Relaxed point defects in ZnTiO3 (R-3)

Each is one defect in a periodic cell, named by the atoms that it adds and removes. Nearby atoms may have rearranged, and its site needn't be the most stable one. Unless it was free, the lattice is the bulk crystal's, which may come from another functional.

Ag in place of one Zn atom (AgO48Ti16Zn15, charge -1), relaxed in r2SCAN:
80
Lattice="-5.0711 -8.7833 0 -10.1421 0 0 -5.0711 -2.9278 -9.2494" pbc="T T T"
Ti -15.212 -8.785 -8.982
Ti -10.151 -8.762 -8.986
Ti -12.653 -4.396 -8.985
Ti -7.621 -4.412 -8.985
O -14.27 -10.156 -8.155
O -9.034 -9.963 -8.169
O -16.875 -8.912 -8.159
O -14.497 -7.28 -8.157
O -9.441 -7.218 -8.161
O -11.676 -5.784 -8.158
O -14.256 -4.76 -8.17
O -9.314 -4.563 -8.16
O -7.141 -2.84 -8.171
O -11.828 -8.955 -8.145
O -6.615 -5.765 -8.144
O -11.986 -2.846 -8.145
Ag -5.073 -2.926 -7.459
Zn -12.672 -7.32 -7.316
Zn -7.613 -7.314 -7.318
Zn -10.144 -2.934 -7.317
Zn -17.75 -10.244 -6.568
Zn -12.675 -10.249 -6.568
Zn -15.21 -5.853 -6.568
Zn -10.141 -5.853 -6.562
O -15.911 -10.32 -5.722
O -13.529 -8.621 -5.721
O -8.461 -8.622 -5.714
O -16.197 -7.406 -5.725
O -11.127 -7.4 -5.718
O -13.376 -5.926 -5.712
O -8.308 -5.935 -5.716
O -10.987 -4.228 -5.715
O -8.586 -3.016 -5.716
O -10.907 -10.286 -5.613
O -5.918 -4.305 -5.616
O -13.598 -2.974 -5.62
Ti -15.213 -8.78 -4.912
Ti -10.145 -8.775 -4.882
Ti -12.672 -4.387 -4.882
Ti -7.607 -4.394 -4.883
Ti -5.068 -2.929 -4.354
Ti -12.678 -7.317 -4.344
Ti -7.608 -7.326 -4.345
Ti -10.135 -2.93 -4.344
O -11.709 -8.675 -3.492
O -6.619 -8.701 -3.53
O -14.367 -7.482 -3.532
O -9.29 -7.471 -3.524
O -11.969 -5.785 -3.524
O -6.917 -5.805 -3.497
O -9.166 -4.309 -3.521
O -4.078 -4.301 -3.502
O -11.8 -3.086 -3.497
O -6.755 -3.099 -3.506
O -9.44 -1.383 -3.532
O -4.378 -1.384 -3.507
Zn -10.142 -5.856 -2.677
Zn -5.066 -5.853 -2.696
Zn -7.606 -1.473 -2.697
Zn -2.541 -1.461 -2.696
Zn -15.211 -8.779 -1.939
Zn -10.156 -8.779 -1.94
Zn -12.67 -4.377 -1.939
Zn -7.598 -4.404 -1.941
O -8.312 -8.864 -1.157
O -13.664 -5.933 -1.158
O -8.448 -2.767 -1.156
O -13.394 -8.847 -1.074
O -10.992 -7.154 -1.108
O -5.924 -7.175 -1.074
O -8.592 -5.94 -1.11
O -10.841 -4.468 -1.107
O -5.769 -4.461 -1.106
O -3.39 -2.764 -1.106
O -6.053 -1.55 -1.11
O -11.11 -1.54 -1.079
Ti -12.685 -7.282 -0.292
Ti -7.635 -7.339 -0.293
Ti -10.11 -2.935 -0.293
Ti -5.072 -2.923 -0.282

Ag in place of one Zn atom (AgO114Ti38Zn37, charge +1, atomic moments summing to 1.9 μB), relaxed in r2SCAN:
190
Lattice="7.6066 10.2472 4.6247 12.6776 -1.4639 -4.6247 -5.0711 11.7111 -4.6247" pbc="T T T"
O 8.486 8.569 -8.15
O 5.716 10.322 -8.153
O 8.618 11.848 -8.151
Ag 7.607 10.247 -7.192
Zn 7.612 7.266 -6.565
Zn 5.021 11.735 -6.563
Zn 10.186 11.745 -6.562
O 9.287 4.56 -5.724
O 6.617 5.755 -5.721
O 11.689 5.77 -5.723
O 4.369 7.251 -5.722
O 9.442 7.256 -5.722
O 1.687 8.949 -5.723
O 6.785 8.902 -5.675
O 11.819 8.942 -5.721
O 4.098 10.153 -5.724
O 9.183 10.21 -5.676
O 1.84 11.634 -5.723
O 6.852 11.631 -5.675
O 11.991 11.636 -5.721
O 9.277 13.333 -5.723
O 4.21 13.351 -5.721
O 6.629 14.549 -5.722
O 11.69 14.546 -5.724
O 9.441 16.022 -5.724
Ti 7.606 4.384 -4.9
Ti 12.681 4.404 -4.908
Ti 0.009 8.773 -4.908
Ti 5.034 8.776 -4.881
Ti 10.165 8.756 -4.881
Ti 2.528 13.179 -4.899
Ti 7.617 13.212 -4.88
Ti 12.684 13.178 -4.899
Ti 10.128 17.564 -4.908
Ti 12.655 1.492 -4.364
Ti -2.5 10.251 -4.364
Ti 12.665 18.997 -4.364
Ti 5.071 5.849 -4.339
Ti 10.135 5.843 -4.343
Ti 7.606 10.248 -4.256
Ti 12.682 10.25 -4.339
Ti 2.528 10.258 -4.343
Ti 5.065 14.643 -4.339
Ti 10.156 14.64 -4.344
O 8.588 0.082 -3.528
O 10.993 1.295 -3.521
O 8.305 2.999 -3.524
O 13.37 3.008 -3.53
O 6.055 4.478 -3.52
O 11.12 4.478 -3.525
O 3.39 5.695 -3.525
O 8.458 5.692 -3.524
O 13.526 5.694 -3.529
O 0.703 7.396 -3.529
O 5.771 7.397 -3.526
O 10.841 7.395 -3.53
O -1.545 8.873 -3.53
O 3.519 8.871 -3.53
O 8.592 8.868 -3.498
O 13.656 8.871 -3.525
O 0.854 10.089 -3.526
O 5.919 10.083 -3.498
O 10.991 10.083 -3.525
O -1.838 11.788 -3.524
O 3.235 11.788 -3.524
O 8.308 11.791 -3.497
O 13.378 11.787 -3.52
O 0.98 13.266 -3.524
O 6.055 13.262 -3.526
O 11.125 13.263 -3.524
O -1.688 14.479 -3.528
O 3.385 14.476 -3.52
O 8.458 14.475 -3.53
O 13.534 14.475 -3.525
O 5.772 16.176 -3.525
O 10.846 16.174 -3.525
O 15.921 16.178 -3.53
O 8.589 17.651 -3.528
O 13.664 17.654 -3.521
O 10.992 18.858 -3.531
Zn 5.071 2.927 -2.691
Zn 10.137 2.926 -2.685
Zn 15.205 2.936 -2.693
Zn -2.525 7.321 -2.693
Zn 2.534 7.319 -2.687
Zn 7.602 7.308 -2.674
Zn 12.678 7.318 -2.686
Zn 0 11.715 -2.685
Zn 5.063 11.721 -2.673
Zn 10.154 11.713 -2.673
Zn 15.213 11.711 -2.691
Zn 2.535 16.103 -2.691
Zn 7.607 16.104 -2.687
Zn 12.682 16.097 -2.685
Zn 10.14 20.483 -2.693
Zn 5.076 0.001 -1.943
Zn 2.532 4.394 -1.939
Zn 7.604 4.391 -1.929
Zn 12.678 4.398 -1.937
Zn 0.003 8.78 -1.937
Zn 5.071 8.783 -1.915
Zn 10.142 8.785 -1.915
Zn 15.211 8.78 -1.94
Zn 2.534 13.177 -1.929
Zn 7.606 13.174 -1.914
Zn 12.679 13.173 -1.929
Zn 17.744 13.179 -1.943
Zn -0.004 17.561 -1.943
Zn 5.075 17.567 -1.94
Zn 10.137 17.565 -1.937
O 4.221 1.624 -1.101
O 1.549 2.842 -1.105
O 6.619 2.841 -1.095
O -0.705 4.32 -1.099
O 4.367 4.316 -1.097
O 9.441 4.315 -1.096
O 1.679 6.021 -1.102
O 6.752 6.017 -1.096
O 11.824 6.019 -1.102
O 16.893 6.013 -1.1
O 4.085 7.232 -1.101
O 9.158 7.229 -1.096
O 14.229 7.228 -1.103
O 1.834 8.709 -1.102
O 6.908 8.709 -1.093
O 11.977 8.707 -1.1
O 17.046 8.705 -1.106
O 4.216 10.412 -1.095
O 9.288 10.412 -1.092
O 14.362 10.409 -1.097
O 1.549 11.623 -1.097
O 6.622 11.62 -1.093
O 11.696 11.622 -1.096
O 16.766 11.627 -1.101
O 4.37 13.101 -1.097
O 9.444 13.1 -1.095
O 14.514 13.096 -1.095
O 1.685 14.804 -1.095
O 6.756 14.802 -1.101
O 11.827 14.803 -1.097
O 4.089 16.016 -1.098
O 9.16 16.013 -1.102
O 1.831 17.489 -1.102
O 6.91 17.491 -1.103
O 4.222 19.193 -1.105
O 6.629 20.406 -1.1
Ti 2.541 1.47 -0.297
Ti 5.068 5.857 -0.282
Ti 10.142 5.856 -0.281
Ti 2.534 10.247 -0.281
Ti 7.606 10.247 -0.27
Ti 12.678 10.245 -0.281
Ti 17.738 10.249 -0.297
Ti 5.073 14.64 -0.282
Ti 10.142 14.639 -0.281
Ti 2.537 19.02 -0.298
Ti 5.072 2.934 0.283
Ti 2.535 7.321 0.279
Ti 7.605 7.319 0.286
Ti 12.675 7.319 0.28
Ti 5.071 11.712 0.286
Ti 10.142 11.71 0.286
Ti 15.206 11.71 0.283
Ti 2.54 16.097 0.282
Ti 7.608 16.1 0.28
O 5.769 4.468 1.101
O 3.514 5.945 1.099
O 8.59 5.943 1.1
O 5.92 7.156 1.101
O 10.995 7.155 1.099
O 3.232 8.858 1.098
O 8.304 8.856 1.106
O 13.379 8.855 1.099
O 6.052 10.338 1.106
O 11.126 10.334 1.102
O 3.385 11.547 1.1
O 8.461 11.547 1.106
O 13.529 11.547 1.101
O 5.772 13.252 1.102
O 10.843 13.252 1.101
O 3.52 14.727 1.101
O 8.591 14.729 1.099
O 5.926 15.94 1.099
Zn 5.068 8.784 1.924
Zn 10.142 8.781 1.925
Zn 7.608 13.177 1.924
Zn 7.604 10.249 2.694
O 6.625 8.695 3.531
O 9.439 10.173 3.531
O 6.752 11.873 3.531

Ag in place of one Zn atom (AgO114Ti38Zn37, charge +3), relaxed in r2SCAN:
190
Lattice="7.6066 10.2472 4.6247 12.6776 -1.4639 -4.6247 -5.0711 11.7111 -4.6247" pbc="T T T"
O 8.439 8.674 -8.111
O 5.831 10.308 -8.113
O 8.547 11.752 -8.112
Ag 7.605 10.246 -7.111
Zn 7.618 7.213 -6.565
Zn 4.972 11.753 -6.562
Zn 10.225 11.774 -6.564
O 9.285 4.558 -5.72
O 6.612 5.737 -5.721
O 11.691 5.763 -5.73
O 4.369 7.252 -5.729
O 9.44 7.251 -5.73
O 1.679 8.948 -5.729
O 6.832 8.924 -5.745
O 11.815 8.94 -5.729
O 4.094 10.153 -5.732
O 9.136 10.238 -5.744
O 1.84 11.634 -5.72
O 6.845 11.577 -5.743
O 12.006 11.64 -5.72
O 9.28 13.333 -5.73
O 4.197 13.362 -5.721
O 6.63 14.547 -5.729
O 11.689 14.544 -5.72
O 9.444 16.026 -5.73
Ti 7.601 4.37 -4.886
Ti 12.691 4.415 -4.904
Ti 10.191 8.712 -4.867
Ti 0.012 8.757 -4.904
Ti 4.985 8.774 -4.868
Ti 2.518 13.187 -4.886
Ti 12.694 13.181 -4.886
Ti 7.639 13.252 -4.868
Ti 10.113 17.567 -4.904
Ti 12.638 1.509 -4.373
Ti 10.129 5.814 -4.35
Ti -2.478 10.255 -4.372
Ti 2.506 10.275 -4.35
Ti 10.18 14.648 -4.35
Ti 12.656 18.973 -4.371
Ti 5.07 5.839 -4.338
Ti 12.689 10.254 -4.338
Ti 5.057 14.647 -4.337
Ti 7.605 10.246 -4.21
O 5.801 7.414 -3.568
O 10.845 7.4 -3.554
O 3.52 8.863 -3.553
O 10.96 10.1 -3.567
O 6.053 13.225 -3.568
O 8.449 14.475 -3.553
O 8.615 0.067 -3.521
O 10.986 1.304 -3.523
O 8.299 2.99 -3.52
O 13.369 2.999 -3.522
O 6.054 4.477 -3.513
O 11.121 4.478 -3.519
O 3.394 5.702 -3.524
O 8.46 5.682 -3.521
O 13.525 5.69 -3.53
O 0.699 7.397 -3.529
O -1.553 8.878 -3.522
O 8.588 8.859 -3.508
O 13.646 8.87 -3.524
O 0.852 10.086 -3.52
O 5.912 10.088 -3.509
O -1.83 11.789 -3.523
O 3.226 11.788 -3.522
O 8.314 11.792 -3.508
O 13.376 11.786 -3.512
O 0.975 13.272 -3.519
O 11.13 13.269 -3.521
O -1.716 14.461 -3.522
O 3.385 14.474 -3.513
O 13.541 14.475 -3.52
O 5.775 16.167 -3.524
O 10.842 16.174 -3.519
O 15.918 16.209 -3.522
O 13.66 17.644 -3.523
O 8.591 17.651 -3.529
O 11 18.861 -3.522
Zn 5.067 2.926 -2.692
Zn 10.124 2.937 -2.679
Zn 15.202 2.947 -2.701
Zn -2.513 7.314 -2.701
Zn 2.53 7.315 -2.681
Zn 7.604 7.293 -2.662
Zn 12.681 7.317 -2.68
Zn 0.014 11.719 -2.679
Zn 5.049 11.724 -2.661
Zn 10.163 11.721 -2.662
Zn 15.213 11.709 -2.692
Zn 2.535 16.105 -2.693
Zn 7.604 16.107 -2.681
Zn 12.675 16.081 -2.678
Zn 10.128 20.475 -2.701
Zn 5.076 -0.013 -1.947
Zn 2.529 4.378 -1.929
Zn 7.601 4.383 -1.918
Zn 12.676 4.403 -1.934
Zn 0.009 8.777 -1.934
Zn 5.078 8.78 -1.903
Zn 10.14 8.791 -1.903
Zn 15.226 8.783 -1.929
Zn 2.528 13.181 -1.918
Zn 7.598 13.168 -1.903
Zn 12.683 13.173 -1.917
Zn 17.752 13.184 -1.947
Zn -0.015 17.564 -1.947
Zn 5.062 17.576 -1.928
Zn 10.131 17.56 -1.934
O 4.217 1.613 -1.105
O 1.549 2.829 -1.055
O 6.602 2.841 -1.086
O -0.706 4.314 -1.082
O 4.36 4.31 -1.086
O 9.44 4.31 -1.089
O 1.685 6.015 -1.099
O 6.752 6.015 -1.096
O 11.821 6.024 -1.1
O 16.898 6.014 -1.083
O 4.089 7.233 -1.105
O 9.159 7.228 -1.098
O 14.23 7.234 -1.099
O 1.841 8.707 -1.101
O 6.911 8.707 -1.091
O 11.973 8.707 -1.105
O 17.057 8.709 -1.054
O 4.214 10.409 -1.097
O 9.285 10.414 -1.091
O 14.368 10.403 -1.085
O 1.546 11.625 -1.09
O 6.619 11.617 -1.092
O 11.695 11.622 -1.095
O 16.774 11.628 -1.106
O 4.366 13.1 -1.096
O 9.442 13.101 -1.097
O 14.519 13.08 -1.086
O 1.694 14.816 -1.085
O 6.754 14.798 -1.105
O 11.829 14.804 -1.09
O 4.087 16.024 -1.086
O 9.155 16.008 -1.1
O 1.823 17.495 -1.106
O 6.902 17.488 -1.099
O 4.21 19.2 -1.057
O 6.623 20.408 -1.083
Ti 2.564 1.446 -0.3
Ti 5.068 5.857 -0.283
Ti 10.139 5.857 -0.276
Ti 2.536 10.247 -0.276
Ti 7.605 10.246 -0.262
Ti 12.675 10.243 -0.283
Ti 17.745 10.28 -0.299
Ti 5.073 14.638 -0.283
Ti 10.14 14.635 -0.276
Ti 2.506 19.011 -0.301
Ti 5.066 2.943 0.288
Ti 2.539 7.326 0.282
Ti 7.604 7.319 0.292
Ti 12.668 7.319 0.282
Ti 5.07 11.71 0.291
Ti 10.14 11.708 0.292
Ti 15.199 11.699 0.288
Ti 2.548 16.096 0.287
Ti 7.61 16.093 0.282
O 5.762 4.464 1.11
O 3.517 5.949 1.101
O 8.593 5.945 1.109
O 5.918 7.152 1.1
O 10.991 7.152 1.11
O 3.232 8.86 1.11
O 8.303 8.855 1.112
O 13.37 8.854 1.101
O 6.05 10.337 1.113
O 11.127 10.332 1.101
O 3.385 11.541 1.11
O 8.461 11.546 1.112
O 13.533 11.541 1.11
O 5.77 13.253 1.1
O 10.836 13.253 1.109
O 3.52 14.733 1.109
O 8.592 14.726 1.11
O 5.929 15.933 1.1
Zn 5.071 8.783 1.92
Zn 10.139 8.783 1.92
Zn 7.605 13.172 1.92
Zn 7.603 10.246 2.702
O 6.616 8.695 3.531
O 9.441 10.164 3.531
O 6.756 11.878 3.531

Ag in place of one Zn atom (AgO114Ti38Zn37, atomic moments summing to 0.9 μB), loosely relaxed in r2SCAN:
190
Lattice="7.6066 10.2472 4.6247 12.6776 -1.4639 -4.6247 -5.0711 11.7111 -4.6247" pbc="T T T"
O 8.51 8.55 -8.166
O 5.551 10.336 -8.178
O 8.646 11.876 -8.165
Ag 7.615 10.264 -7.27
Zn 7.622 7.293 -6.56
Zn 5.046 11.722 -6.57
Zn 10.17 11.713 -6.546
O 9.286 4.56 -5.724
O 6.62 5.77 -5.722
O 11.695 5.771 -5.722
O 4.376 7.259 -5.721
O 9.451 7.253 -5.709
O 1.693 8.949 -5.723
O 6.792 8.917 -5.68
O 11.845 8.943 -5.706
O 4.098 10.158 -5.716
O 1.841 11.636 -5.723
O 6.881 11.643 -5.678
O 11.997 11.633 -5.713
O 4.216 13.342 -5.72
O 9.285 13.331 -5.72
O 6.626 14.549 -5.716
O 11.694 14.544 -5.724
O 9.435 16.013 -5.725
O 9.265 10.218 -5.548
Ti 7.605 4.396 -4.901
Ti 12.677 4.398 -4.905
Ti 0.014 8.779 -4.906
Ti 5.07 8.791 -4.887
Ti 10.18 8.772 -4.857
Ti 2.534 13.176 -4.902
Ti 7.615 13.196 -4.881
Ti 12.688 13.177 -4.9
Ti 10.126 17.557 -4.913
Ti 12.646 1.482 -4.365
Ti -2.501 10.251 -4.363
Ti 12.644 19.016 -4.368
Ti 5.07 5.86 -4.345
Ti 10.139 5.853 -4.341
Ti 7.641 10.244 -4.283
Ti 12.694 10.247 -4.33
Ti 2.539 10.254 -4.344
Ti 5.071 14.639 -4.339
Ti 10.151 14.635 -4.344
O 8.542 0.111 -3.528
O 10.988 1.294 -3.518
O 8.3 3.012 -3.524
O 13.368 3.008 -3.535
O 6.051 4.487 -3.523
O 11.121 4.474 -3.526
O 3.389 5.698 -3.526
O 8.458 5.694 -3.521
O 13.531 5.69 -3.528
O 0.709 7.397 -3.527
O 5.772 7.395 -3.519
O 10.849 7.377 -3.5
O -1.533 8.873 -3.53
O 3.527 8.876 -3.524
O 8.597 8.86 -3.47
O 13.674 8.861 -3.524
O 0.86 10.089 -3.525
O 5.935 10.082 -3.506
O 11.045 10.067 -3.467
O -1.836 11.791 -3.516
O 3.241 11.787 -3.525
O 8.304 11.799 -3.482
O 13.388 11.794 -3.519
O 0.985 13.262 -3.523
O 6.053 13.267 -3.516
O 11.128 13.258 -3.525
O -1.672 14.482 -3.525
O 3.388 14.475 -3.522
O 8.464 14.477 -3.522
O 13.533 14.483 -3.526
O 5.77 16.175 -3.519
O 10.846 16.17 -3.528
O 15.919 16.174 -3.525
O 8.58 17.645 -3.528
O 13.668 17.667 -3.524
O 10.96 18.843 -3.537
Zn 5.072 2.933 -2.69
Zn 10.135 2.922 -2.688
Zn 15.2 2.923 -2.692
Zn -2.527 7.33 -2.686
Zn 2.542 7.325 -2.689
Zn 7.602 7.31 -2.672
Zn 12.681 7.312 -2.682
Zn 0 11.711 -2.678
Zn 5.074 11.71 -2.684
Zn 10.155 11.703 -2.68
Zn 15.217 11.715 -2.689
Zn 2.536 16.101 -2.687
Zn 7.608 16.1 -2.685
Zn 12.686 16.116 -2.693
Zn 10.146 20.486 -2.697
Zn 15.186 8.78 -1.953
Zn 5.078 0.007 -1.942
Zn 2.532 4.397 -1.94
Zn 7.606 4.394 -1.933
Zn 12.674 4.389 -1.937
Zn 0.004 8.783 -1.932
Zn 5.076 8.781 -1.926
Zn 10.143 8.776 -1.904
Zn 2.543 13.176 -1.932
Zn 7.609 13.176 -1.918
Zn 12.675 13.178 -1.933
Zn 17.737 13.174 -1.937
Zn 0 17.56 -1.939
Zn 5.077 17.571 -1.935
Zn 10.143 17.567 -1.938
O 17.023 8.702 -1.159
O 4.23 1.631 -1.1
O 1.551 2.843 -1.121
O 6.628 2.841 -1.097
O -0.708 4.32 -1.104
O 4.371 4.317 -1.099
O 9.442 4.314 -1.096
O 1.678 6.021 -1.104
O 6.754 6.017 -1.093
O 11.822 6.01 -1.094
O 16.875 6.006 -1.116
O 4.091 7.229 -1.101
O 9.155 7.225 -1.085
O 14.218 7.223 -1.104
O 1.84 8.706 -1.107
O 6.906 8.707 -1.084
O 11.976 8.702 -1.088
O 4.225 10.41 -1.099
O 9.289 10.41 -1.084
O 14.345 10.413 -1.104
O 1.565 11.624 -1.098
O 6.626 11.622 -1.091
O 11.692 11.628 -1.091
O 16.741 11.635 -1.102
O 4.377 13.104 -1.098
O 9.446 13.102 -1.093
O 14.503 13.116 -1.102
O 1.689 14.802 -1.098
O 6.758 14.804 -1.096
O 11.824 14.81 -1.101
O 4.093 16.017 -1.098
O 9.163 16.018 -1.101
O 1.835 17.49 -1.1
O 6.913 17.494 -1.1
O 4.223 19.195 -1.117
O 6.638 20.407 -1.103
Ti 2.543 1.48 -0.294
Ti 5.07 5.854 -0.279
Ti 10.142 5.85 -0.275
Ti 2.542 10.244 -0.286
Ti 7.605 10.248 -0.267
Ti 12.673 10.247 -0.278
Ti 17.709 10.226 -0.297
Ti 5.073 14.642 -0.278
Ti 10.144 14.643 -0.281
Ti 2.537 19.034 -0.29
Ti 5.079 2.93 0.283
Ti 2.536 7.317 0.276
Ti 7.606 7.319 0.291
Ti 12.674 7.317 0.285
Ti 5.073 11.714 0.283
Ti 10.141 11.714 0.288
Ti 15.195 11.727 0.274
Ti 2.538 16.104 0.281
Ti 7.609 16.105 0.282
O 5.774 4.468 1.101
O 3.513 5.937 1.095
O 8.588 5.94 1.104
O 5.92 7.157 1.104
O 10.993 7.154 1.102
O 3.235 8.853 1.086
O 8.304 8.857 1.109
O 13.377 8.857 1.101
O 6.054 10.34 1.103
O 11.12 10.335 1.106
O 3.388 11.553 1.088
O 8.459 11.551 1.108
O 13.515 11.554 1.097
O 5.773 13.253 1.104
O 10.843 13.256 1.1
O 3.522 14.729 1.098
O 8.59 14.732 1.097
O 5.928 15.946 1.1
Zn 5.065 8.785 1.925
Zn 10.142 8.781 1.932
Zn 7.607 13.179 1.931
Zn 7.607 10.254 2.699
O 6.623 8.705 3.532
O 9.444 10.18 3.533
O 6.74 11.866 3.541

Ag in place of one Zn atom (AgO114Ti38Zn37, charge +2, atomic moments summing to 0.9 μB), loosely relaxed in r2SCAN:
190
Lattice="7.6066 10.2472 4.6247 12.6776 -1.4639 -4.6247 -5.0711 11.7111 -4.6247" pbc="T T T"
O 8.634 11.863 -8.151
O 8.446 8.652 -8.128
O 5.827 10.301 -8.131
Ag 7.612 10.231 -7.144
Zn 7.603 7.243 -6.553
Zn 4.991 11.732 -6.562
Zn 10.202 11.761 -6.584
O 9.133 10.206 -5.755
O 9.284 4.557 -5.726
O 6.609 5.734 -5.718
O 11.688 5.771 -5.733
O 4.358 7.234 -5.719
O 9.437 7.25 -5.732
O 1.679 8.946 -5.729
O 11.816 8.941 -5.729
O 4.092 10.143 -5.723
O 1.842 11.634 -5.725
O 6.855 11.57 -5.749
O 11.994 11.641 -5.727
O 9.281 13.33 -5.731
O 4.207 13.35 -5.725
O 6.634 14.539 -5.734
O 11.69 14.544 -5.724
O 9.442 16.025 -5.731
O 6.784 8.856 -5.632
Ti 7.602 4.369 -4.894
Ti 12.683 4.411 -4.912
Ti 10.177 8.727 -4.879
Ti 0.006 8.77 -4.906
Ti 5.004 8.755 -4.868
Ti 2.526 13.181 -4.896
Ti 7.63 13.216 -4.886
Ti 12.689 13.178 -4.896
Ti 10.124 17.56 -4.904
Ti 12.666 1.506 -4.371
Ti 10.131 5.818 -4.352
Ti -2.484 10.272 -4.37
Ti 10.167 14.645 -4.353
Ti 12.663 18.979 -4.367
Ti 5.068 5.833 -4.333
Ti 2.516 10.262 -4.346
Ti 12.681 10.254 -4.343
Ti 5.066 14.639 -4.345
Ti 7.584 10.22 -4.231
O 10.842 7.394 -3.552
O 10.968 10.095 -3.56
O 6.053 13.231 -3.558
O 8.451 14.465 -3.552
O 8.616 0.068 -3.523
O 11.003 1.296 -3.529
O 8.307 2.988 -3.525
O 13.377 3.021 -3.532
O 6.056 4.467 -3.516
O 11.118 4.477 -3.524
O 3.381 5.692 -3.528
O 8.457 5.683 -3.525
O 13.524 5.697 -3.532
O 0.695 7.399 -3.533
O 5.764 7.383 -3.52
O -1.555 8.882 -3.529
O 3.507 8.867 -3.529
O 8.594 8.856 -3.5
O 13.647 8.875 -3.524
O 0.85 10.089 -3.524
O 5.902 10.085 -3.487
O -1.827 11.799 -3.527
O 3.227 11.786 -3.524
O 8.305 11.779 -3.525
O 13.374 11.786 -3.519
O 0.985 13.273 -3.524
O 11.125 13.264 -3.528
O -1.683 14.489 -3.535
O 3.393 14.474 -3.52
O 13.536 14.473 -3.523
O 5.778 16.167 -3.529
O 10.842 16.169 -3.521
O 15.915 16.197 -3.526
O 8.592 17.649 -3.531
O 13.663 17.646 -3.517
O 10.998 18.859 -3.524
Zn 5.065 2.922 -2.694
Zn 10.137 2.921 -2.689
Zn 15.208 2.945 -2.703
Zn -2.523 7.323 -2.702
Zn 2.527 7.317 -2.685
Zn 7.597 7.294 -2.668
Zn 12.679 7.318 -2.686
Zn 0.014 11.724 -2.688
Zn 5.05 11.724 -2.664
Zn 10.148 11.714 -2.679
Zn 15.211 11.71 -2.692
Zn 2.539 16.102 -2.696
Zn 7.607 16.099 -2.69
Zn 12.674 16.083 -2.677
Zn 10.134 20.479 -2.694
Zn 5.076 0.003 -1.944
Zn 2.537 4.403 -1.948
Zn 7.607 4.384 -1.925
Zn 12.677 4.4 -1.941
Zn 0.008 8.781 -1.939
Zn 5.069 8.782 -1.903
Zn 10.141 8.786 -1.914
Zn 15.227 8.781 -1.929
Zn 2.531 13.181 -1.926
Zn 7.594 13.169 -1.922
Zn 12.679 13.167 -1.926
Zn 17.754 13.183 -1.946
Zn -0.007 17.56 -1.947
Zn 5.064 17.576 -1.934
Zn 10.13 17.56 -1.936
O 4.227 1.629 -1.108
O 6.621 2.841 -1.096
O 1.556 2.854 -1.114
O -0.7 4.327 -1.102
O 4.37 4.321 -1.099
O 9.446 4.307 -1.097
O 1.682 6.028 -1.105
O 6.758 6.015 -1.094
O 11.823 6.02 -1.102
O 16.899 6.01 -1.088
O 4.084 7.234 -1.097
O 9.162 7.226 -1.099
O 14.234 7.229 -1.1
O 1.836 8.714 -1.095
O 6.909 8.703 -1.09
O 11.976 8.704 -1.105
O 17.061 8.708 -1.066
O 4.213 10.412 -1.09
O 9.287 10.412 -1.098
O 14.37 10.402 -1.09
O 1.544 11.627 -1.095
O 6.618 11.621 -1.091
O 11.695 11.615 -1.103
O 16.78 11.624 -1.105
O 4.366 13.1 -1.096
O 9.436 13.095 -1.108
O 14.518 13.079 -1.093
O 1.69 14.811 -1.092
O 6.749 14.8 -1.109
O 11.825 14.793 -1.096
O 4.086 16.022 -1.093
O 9.151 16.007 -1.11
O 1.827 17.492 -1.105
O 6.903 17.495 -1.105
O 4.214 19.203 -1.074
O 6.623 20.416 -1.093
Ti 2.546 1.486 -0.309
Ti 5.071 5.857 -0.284
Ti 10.14 5.851 -0.281
Ti 7.606 10.246 -0.271
Ti 12.679 10.243 -0.285
Ti 2.532 10.253 -0.275
Ti 17.76 10.273 -0.297
Ti 5.069 14.64 -0.285
Ti 10.137 14.631 -0.288
Ti 2.52 19.01 -0.298
Ti 5.078 2.941 0.276
Ti 2.537 7.326 0.282
Ti 7.608 7.317 0.29
Ti 12.674 7.317 0.28
Ti 5.068 11.711 0.292
Ti 10.142 11.708 0.283
Ti 15.211 11.697 0.284
Ti 2.542 16.097 0.285
Ti 7.606 16.1 0.274
O 5.772 4.47 1.103
O 8.597 5.942 1.105
O 3.52 5.952 1.1
O 5.922 7.156 1.1
O 10.995 7.152 1.102
O 3.232 8.863 1.108
O 8.307 8.857 1.107
O 13.375 8.852 1.098
O 6.053 10.337 1.11
O 11.129 10.331 1.097
O 3.384 11.546 1.11
O 8.461 11.543 1.102
O 13.537 11.54 1.103
O 10.84 13.249 1.092
O 5.772 13.255 1.097
O 3.518 14.731 1.106
O 8.587 14.728 1.091
O 5.924 15.941 1.092
Zn 5.071 8.783 1.924
Zn 10.143 8.783 1.923
Zn 7.61 13.175 1.917
Zn 7.607 10.24 2.697
O 6.621 8.688 3.528
O 9.442 10.182 3.533
O 6.768 11.876 3.528
